Relaxed structures from a DFT study of ZnEt2 adsorbed on bare TiN(111), ending in Ti

They can include metastable forms and reference structures, such as a clean host or a free molecule. Learned potentials proposed many of the starting structures, and made any amorphous part.

A slab (C4H10N57O19Ti76Zn, net moment 5.2 μB), relaxed in vdW-DF2 with the first 76 atoms held:
167
Lattice="13.3432 0 0 -6.6716 11.5556 0 0 0 32.7936" pbc="T T F"
O 1.756 0.203 5.124
O 7.023 0.811 5.124
O 12.289 1.419 5.124
O 4.214 2.027 5.124
O 9.48 2.636 5.124
O 1.405 3.243 5.124
O 6.671 3.852 5.124
O -1.405 4.46 5.124
O 3.862 5.069 5.124
O 9.13 5.676 5.124
O 1.054 6.285 5.124
O 6.321 6.893 5.124
O -1.756 7.5 5.124
O 3.511 8.109 5.124
O -4.564 8.717 5.124
O 0.702 9.326 5.124
O 5.97 9.933 5.124
O -2.107 10.542 5.124
O 3.16 11.15 5.124
Ti 3.511 0.406 6.098
Ti 8.778 1.014 6.098
Ti 0.702 1.622 6.098
Ti 5.97 2.23 6.098
Ti 11.236 2.838 6.098
Ti 3.16 3.446 6.098
Ti 8.427 4.055 6.098
Ti 0.351 4.663 6.098
Ti 5.618 5.271 6.098
Ti -2.457 5.879 6.098
Ti 2.809 6.487 6.098
Ti 8.076 7.096 6.098
Ti 0 7.703 6.098
Ti 5.267 8.312 6.098
Ti -2.809 8.92 6.098
Ti 2.458 9.529 6.098
Ti -5.618 10.136 6.098
Ti -0.352 10.745 6.098
Ti 4.916 11.353 6.098
N 0 0 7.348
N 5.268 0.609 7.348
N 10.534 1.216 7.348
N 2.458 1.824 7.348
N 7.725 2.433 7.348
N -0.352 3.041 7.348
N 4.916 3.649 7.348
N 10.183 4.257 7.348
N 2.107 4.866 7.348
N 7.373 5.473 7.348
N -0.702 6.082 7.348
N 4.564 6.69 7.348
N -3.511 7.299 7.348
N 1.756 7.906 7.348
N 7.023 8.515 7.348
N -1.054 9.123 7.348
N 4.214 9.73 7.348
N -3.862 10.339 7.348
N 1.405 10.947 7.348
Ti 1.756 0.203 8.597
Ti 7.023 0.811 8.597
Ti 12.289 1.419 8.597
Ti 4.214 2.027 8.597
Ti 9.48 2.636 8.597
Ti 1.405 3.243 8.597
Ti 6.671 3.852 8.597
Ti -1.405 4.46 8.597
Ti 3.862 5.069 8.597
Ti 9.13 5.676 8.597
Ti 1.054 6.285 8.597
Ti 6.321 6.893 8.597
Ti -1.756 7.5 8.597
Ti 3.511 8.109 8.597
Ti -4.564 8.717 8.597
Ti 0.702 9.326 8.597
Ti 5.97 9.933 8.597
Ti -2.107 10.542 8.597
Ti 3.16 11.15 8.597
N 3.509 0.411 9.867
N 8.773 1.014 9.858
N 0.71 1.625 9.863
N 5.965 2.232 9.862
N 11.237 2.839 9.859
N 3.161 3.445 9.865
N 8.428 4.054 9.861
N 0.353 4.663 9.859
N 5.616 5.271 9.862
N -2.457 5.878 9.861
N 2.808 6.487 9.858
N 8.076 7.094 9.858
N 0 7.702 9.861
N 5.266 8.313 9.859
N -2.809 8.922 9.859
N 2.455 9.528 9.861
N -5.612 10.138 9.86
N -0.353 10.748 9.857
N 4.914 11.351 9.856
Ti 13.339 0.001 11.101
Ti 5.273 0.604 11.121
Ti 10.534 1.22 11.12
Ti 7.715 2.433 11.133
Ti -0.354 3.042 11.126
Ti 4.907 3.654 11.147
Ti 10.182 4.255 11.135
Ti 2.104 4.868 11.119
Ti 7.376 5.473 11.125
Ti -0.698 6.079 11.136
Ti 4.567 6.699 11.131
Ti -3.51 7.298 11.125
Ti 1.758 7.901 11.134
Ti 7.025 8.515 11.13
Ti -1.052 9.12 11.12
Ti 4.208 9.731 11.127
Ti -3.861 10.354 11.143
Ti 1.397 10.95 11.137
Ti 2.473 1.827 11.165
N 1.754 0.204 12.393
N 7.022 0.816 12.409
N 12.291 1.417 12.379
N 4.208 2.028 12.398
N 9.483 2.64 12.389
N 1.409 3.241 12.382
N 6.671 3.863 12.386
N -1.414 4.456 12.39
N 3.868 5.071 12.379
N 9.13 5.675 12.393
N 1.051 6.287 12.411
N 6.321 6.897 12.389
N -1.759 7.497 12.38
N 3.515 8.12 12.392
N -4.561 8.716 12.384
N 0.708 9.321 12.38
N 5.971 9.931 12.385
N -2.116 10.545 12.386
N 3.147 11.145 12.382
Ti 8.808 1.021 13.511
Ti 0.702 1.612 13.502
Ti 5.941 2.231 13.517
Ti 11.255 2.827 13.528
Ti 8.422 4.05 13.525
Ti 0.371 4.65 13.523
Ti 5.638 5.279 13.513
Ti -2.451 5.871 13.526
Ti 2.818 6.47 13.523
Ti 8.082 7.091 13.526
Ti -0.027 7.742 13.514
Ti 5.264 8.316 13.532
Ti -2.807 8.9 13.509
Ti 2.445 9.52 13.519
Ti -5.605 10.131 13.507
Ti -0.38 10.755 13.524
Ti 4.897 11.347 13.497
Ti 3.567 0.427 13.604
Ti 3.119 3.528 13.597
C 5.36 0.599 15.231
C 2.061 4.934 15.228
H 5.873 1.557 15.524
H 0.983 4.92 15.543
H 2.372 5.97 15.532
H -0.549 11.393 15.543
H 3.463 3.189 15.614
Zn 6.583 11.532 15.59
H 3.137 0.454 15.68
C 2.815 3.944 16.146
C 4.146 0.424 16.175
H 2.129 3.339 16.742
H -2.498 11.016 16.685
H 3.521 4.458 16.802
H 4.087 1.222 16.92

A slab (C4H10N57O19Ti76Zn, net moment 4.7 μB), relaxed in rev-vdW-DF2 with the first 76 atoms held:
167
Lattice="13.0385 0 0 -6.5193 11.2917 0 0 0 32.0448" pbc="T T F"
O 1.715 0.198 5.007
O 6.863 0.792 5.007
O 12.009 1.387 5.007
O 4.118 1.981 5.007
O 9.264 2.576 5.007
O 1.373 3.169 5.007
O 6.519 3.764 5.007
O -1.373 4.358 5.007
O 3.774 4.953 5.007
O 8.921 5.547 5.007
O 1.029 6.142 5.007
O 6.177 6.735 5.007
O -1.715 7.329 5.007
O 3.431 7.924 5.007
O -4.46 8.518 5.007
O 0.686 9.113 5.007
O 5.833 9.707 5.007
O -2.059 10.301 5.007
O 3.088 10.895 5.007
Ti 3.431 0.397 5.958
Ti 8.578 0.99 5.958
Ti 0.686 1.585 5.958
Ti 5.833 2.179 5.958
Ti 10.979 2.773 5.958
Ti 3.088 3.368 5.958
Ti 8.234 3.962 5.958
Ti 0.344 4.556 5.958
Ti 5.49 5.15 5.958
Ti -2.401 5.745 5.958
Ti 2.745 6.339 5.958
Ti 7.892 6.934 5.958
Ti 0 7.527 5.958
Ti 5.147 8.122 5.958
Ti -2.745 8.716 5.958
Ti 2.401 9.311 5.958
Ti -5.49 9.905 5.958
Ti -0.344 10.5 5.958
Ti 4.804 11.094 5.958
N 0 0 7.18
N 5.147 0.595 7.18
N 10.293 1.189 7.18
N 2.401 1.782 7.18
N 7.549 2.377 7.18
N -0.344 2.971 7.18
N 4.804 3.566 7.18
N 9.951 4.16 7.18
N 2.059 4.755 7.18
N 7.205 5.348 7.18
N -0.686 5.943 7.18
N 4.46 6.537 7.18
N -3.431 7.132 7.18
N 1.715 7.726 7.18
N 6.863 8.321 7.18
N -1.029 8.915 7.18
N 4.118 9.508 7.18
N -3.774 10.103 7.18
N 1.373 10.697 7.18
Ti 1.715 0.198 8.401
Ti 6.863 0.792 8.401
Ti 12.009 1.387 8.401
Ti 4.118 1.981 8.401
Ti 9.264 2.576 8.401
Ti 1.373 3.169 8.401
Ti 6.519 3.764 8.401
Ti -1.373 4.358 8.401
Ti 3.774 4.953 8.401
Ti 8.921 5.547 8.401
Ti 1.029 6.142 8.401
Ti 6.177 6.735 8.401
Ti -1.715 7.329 8.401
Ti 3.431 7.924 8.401
Ti -4.46 8.518 8.401
Ti 0.686 9.113 8.401
Ti 5.833 9.707 8.401
Ti -2.059 10.301 8.401
Ti 3.088 10.895 8.401
N 3.432 0.392 9.64
N 8.574 0.995 9.639
N 0.691 1.587 9.638
N 5.827 2.18 9.642
N 10.979 2.774 9.64
N 3.085 3.368 9.645
N 8.228 3.961 9.639
N 0.349 4.552 9.635
N 5.484 5.15 9.642
N -2.401 5.74 9.636
N 2.746 6.343 9.639
N 7.888 6.931 9.638
N 0.004 7.528 9.634
N 5.147 8.126 9.64
N -2.741 8.711 9.634
N 2.405 9.319 9.636
N -5.486 9.905 9.641
N -0.34 10.504 9.637
N 4.805 11.101 9.64
Ti 0.011 0.001 10.859
Ti 5.143 0.587 10.881
Ti 10.281 1.2 10.888
Ti 2.409 1.78 10.878
Ti 7.533 2.378 10.881
Ti -0.348 2.974 10.864
Ti 4.796 3.566 10.878
Ti 9.937 4.151 10.882
Ti 2.063 4.761 10.878
Ti 7.2 5.347 10.884
Ti -0.673 5.938 10.858
Ti 4.453 6.546 10.878
Ti -3.437 7.126 10.87
Ti 1.727 7.742 10.873
Ti 6.866 8.323 10.882
Ti -1.022 8.918 10.873
Ti 4.12 9.523 10.88
Ti -3.762 10.089 10.881
Ti 1.375 10.706 10.884
N 1.725 0.185 12.101
N 6.861 0.798 12.125
N 12.009 1.395 12.086
N 4.104 1.991 12.123
N 9.25 2.576 12.114
N 1.361 3.173 12.059
N 6.512 3.765 12.12
N -1.369 4.354 12.082
N 3.763 4.942 12.123
N 8.911 5.544 12.109
N 1.034 6.15 12.099
N 6.174 6.732 12.117
N -1.716 7.329 12.083
N 3.44 7.953 12.1
N -4.449 8.504 12.112
N 0.695 9.129 12.11
N 5.834 9.71 12.108
N -2.043 10.273 12.103
N 3.081 10.903 12.116
Ti 3.432 0.4 13.185
Ti 8.597 1.003 13.213
Ti 5.814 2.186 13.217
Ti 11.072 2.795 13.243
Ti 8.247 3.958 13.211
Ti 5.471 5.142 13.213
Ti -2.376 5.745 13.178
Ti 2.736 6.33 13.191
Ti 7.894 6.933 13.212
Ti -0.009 7.51 13.18
Ti 5.142 8.114 13.209
Ti -2.735 8.701 13.216
Ti 2.408 9.311 13.207
Ti -5.498 9.918 13.204
Ti -0.346 10.503 13.213
Ti 4.837 11.108 13.205
Ti 0.696 1.602 13.301
Ti 2.961 3.35 13.305
Ti 0.368 4.527 13.303
H 2.474 1.644 14.195
H 2.108 4.895 14.196
H 6.522 11.255 14.221
C -0.442 2.958 14.696
C 0.925 3.117 14.889
Zn -0.876 6.214 15.44
H -1.166 2.846 15.534
H 1.447 3.162 15.85
H 10.469 4.351 17.32
C -1.016 5.902 17.393
H -3.203 5.988 17.531
H -0.19 5.227 17.674
C -2.371 5.321 17.804
H -0.829 6.867 17.893
H -2.432 5.156 18.894

A slab (C4H10N57O19Ti76Zn, net moment 3.9 μB), relaxed in vdW-DF2 with the first 76 atoms held:
167
Lattice="13.3432 0 0 -6.6716 11.5556 0 0 0 32.7936" pbc="T T F"
O 1.756 0.203 5.124
O 7.023 0.811 5.124
O 12.289 1.419 5.124
O 4.214 2.027 5.124
O 9.48 2.636 5.124
O 1.405 3.243 5.124
O 6.671 3.852 5.124
O -1.405 4.46 5.124
O 3.862 5.069 5.124
O 9.13 5.676 5.124
O 1.054 6.285 5.124
O 6.321 6.893 5.124
O -1.756 7.5 5.124
O 3.511 8.109 5.124
O -4.564 8.717 5.124
O 0.702 9.326 5.124
O 5.97 9.933 5.124
O -2.107 10.542 5.124
O 3.16 11.15 5.124
Ti 3.511 0.406 6.098
Ti 8.778 1.014 6.098
Ti 0.702 1.622 6.098
Ti 5.97 2.23 6.098
Ti 11.236 2.838 6.098
Ti 3.16 3.446 6.098
Ti 8.427 4.055 6.098
Ti 0.351 4.663 6.098
Ti 5.618 5.271 6.098
Ti -2.457 5.879 6.098
Ti 2.809 6.487 6.098
Ti 8.076 7.096 6.098
Ti 0 7.703 6.098
Ti 5.267 8.312 6.098
Ti -2.809 8.92 6.098
Ti 2.458 9.529 6.098
Ti -5.618 10.136 6.098
Ti -0.352 10.745 6.098
Ti 4.916 11.353 6.098
N 0 0 7.348
N 5.268 0.609 7.348
N 10.534 1.216 7.348
N 2.458 1.824 7.348
N 7.725 2.433 7.348
N -0.352 3.041 7.348
N 4.916 3.649 7.348
N 10.183 4.257 7.348
N 2.107 4.866 7.348
N 7.373 5.473 7.348
N -0.702 6.082 7.348
N 4.564 6.69 7.348
N -3.511 7.299 7.348
N 1.756 7.906 7.348
N 7.023 8.515 7.348
N -1.054 9.123 7.348
N 4.214 9.73 7.348
N -3.862 10.339 7.348
N 1.405 10.947 7.348
Ti 1.756 0.203 8.597
Ti 7.023 0.811 8.597
Ti 12.289 1.419 8.597
Ti 4.214 2.027 8.597
Ti 9.48 2.636 8.597
Ti 1.405 3.243 8.597
Ti 6.671 3.852 8.597
Ti -1.405 4.46 8.597
Ti 3.862 5.069 8.597
Ti 9.13 5.676 8.597
Ti 1.054 6.285 8.597
Ti 6.321 6.893 8.597
Ti -1.756 7.5 8.597
Ti 3.511 8.109 8.597
Ti -4.564 8.717 8.597
Ti 0.702 9.326 8.597
Ti 5.97 9.933 8.597
Ti -2.107 10.542 8.597
Ti 3.16 11.15 8.597
N 3.51 0.404 9.864
N 8.776 1.016 9.86
N 0.705 1.625 9.863
N 5.962 2.231 9.86
N 11.239 2.838 9.862
N 3.154 3.446 9.867
N 8.422 4.054 9.859
N 0.356 4.656 9.862
N 5.614 5.271 9.862
N -2.455 5.875 9.86
N 2.809 6.489 9.861
N 8.074 7.094 9.858
N 0.003 7.701 9.859
N 5.267 8.315 9.86
N -2.805 8.916 9.855
N 2.46 9.534 9.859
N -5.615 10.14 9.865
N -0.348 10.749 9.858
N 4.919 11.359 9.863
Ti 0.012 0.005 11.114
Ti 5.26 0.603 11.133
Ti 10.52 1.227 11.137
Ti 2.46 1.819 11.133
Ti 7.707 2.43 11.126
Ti -0.355 3.042 11.127
Ti 4.908 3.651 11.12
Ti 10.17 4.247 11.13
Ti 2.104 4.873 11.138
Ti 7.371 5.476 11.132
Ti -0.685 6.071 11.117
Ti 4.557 6.694 11.13
Ti -3.521 7.294 11.122
Ti 1.768 7.92 11.125
Ti 7.027 8.522 11.133
Ti -1.045 9.131 11.125
Ti 4.215 9.744 11.132
Ti -3.849 10.325 11.132
Ti 1.407 10.952 11.135
N -1.754 7.497 12.34
N 1.763 0.196 12.391
N 7.021 0.813 12.404
N 12.284 1.427 12.371
N 4.208 2.031 12.397
N 9.454 2.634 12.382
N 1.396 3.25 12.36
N 6.669 3.853 12.393
N -1.405 4.455 12.367
N 3.859 5.064 12.395
N 9.127 5.675 12.393
N 1.057 6.292 12.396
N 6.322 6.892 12.396
N 3.519 8.137 12.382
N -4.559 8.703 12.393
N 0.707 9.331 12.401
N 5.97 9.936 12.395
N -2.09 10.521 12.387
N 3.15 11.155 12.397
Ti 3.512 0.409 13.499
Ti 8.797 1.026 13.516
Ti 5.959 2.241 13.519
Ti 11.302 2.861 13.54
Ti 8.442 4.052 13.514
Ti 5.611 5.259 13.516
Ti -2.435 5.895 13.502
Ti 2.803 6.474 13.496
Ti 8.081 7.095 13.522
Ti -0.027 7.69 13.506
Ti 5.259 8.297 13.514
Ti -2.795 8.899 13.518
Ti 2.461 9.525 13.517
Ti -5.619 10.151 13.511
Ti -0.355 10.749 13.522
Ti 4.94 11.363 13.511
Ti 3.102 3.437 13.582
Ti 0.37 4.606 13.642
Ti 0.698 1.656 13.656
H 2.546 1.713 14.482
H 2.164 4.995 14.487
H 6.666 11.511 14.516
C -0.57 3.037 15.061
C 0.78 3.182 15.287
Zn -1.724 7.447 15.797
H -1.319 2.929 15.867
H 1.302 3.231 16.236
H -0.773 5.124 17.738
H -2.536 5.1 17.775
C -1.681 7.124 17.804
C -1.654 5.622 18.158
H -2.562 7.614 18.23
H -0.798 7.637 18.195
H -1.629 5.463 19.242
